Relaxed crystal structures

Ag5Zn4 (I4/mmm), relaxed in r2SCAN:
{"group": "I4/mmm", "cell": {"a": 8.841, "c": 3.647}, "sites": [["Ag", "2a", 0, 0, 0], ["Ag", "8i", 0.3241, 0, 0], ["Zn", "8h", 0.3305, 0.3305, 0]]}

La2Cu4Zn5 (Fmmm), relaxed in r2SCAN:
{"group": "Fmmm", "cell": {"a": 5.336, "b": 9.107, "c": 15.921}, "sites": [["La", "8i", 0, 0, 0.3642], ["Cu", "16m", 0, 0.1541, 0.1296], ["Zn", "4a", 0, 0, 0], ["Zn", "8e", 0.25, 0.25, 0], ["Zn", "8f", 0.25, 0.25, 0.25]]}

Ca3Pd2Zn9 (Immm), relaxed in r2SCAN:
{"group": "Immm", "cell": {"a": 4.338, "b": 8.968, "c": 12.925}, "sites": [["Ca", "2a", 0, 0, 0], ["Ca", "4i", 0, 0, 0.3041], ["Pd", "4h", 0, 0.1926, 0.5], ["Zn", "2d", 0.5, 0, 0.5], ["Zn", "8l", 0, 0.2815, 0.1247], ["Zn", "8l", 0, 0.3546, 0.3317]]}

La2PtZn (P21/m), relaxed in r2SCAN:
{"group": "P2_1/m", "cell": {"a": 6.153, "b": 4.615, "c": 7.978, "beta": 111.56}, "sites": [["La", "2e", 0.2194, 0.25, 0.4358], ["La", "2e", 0.2368, 0.25, 0.9207], ["Pt", "2e", 0.6302, 0.25, 0.2859], ["Zn", "2e", 0.6605, 0.25, 0.7881]]}

La2PtZn (Fm-3m), relaxed in r2SCAN:
{"group": "Fm-3m", "cell": {"a": 7.398}, "sites": [["La", "8c", 0.25, 0.25, 0.25], ["Pt", "4a", 0, 0, 0], ["Zn", "4b", 0.5, 0.5, 0.5]]}

La2PtZn (Pmmn), no spin, relaxed in r2SCAN:
{"group": "Pmmn", "origin": 2, "cell": {"a": 4.732, "b": 7.514, "c": 5.729}, "sites": [["La", "4e", 0.25, 0.5142, 0.7742], ["Pt", "2a", 0.25, 0.25, 0.384], ["Zn", "2b", 0.25, 0.75, 0.3224]]}

CaZn2 (Imma), relaxed in revTPSS:
{"group": "Imma", "cell": {"a": 4.521, "b": 7.264, "c": 7.373}, "sites": [["Ca", "4e", 0, 0.25, 0.0535], ["Zn", "8h", 0, 0.0652, 0.6634]]}
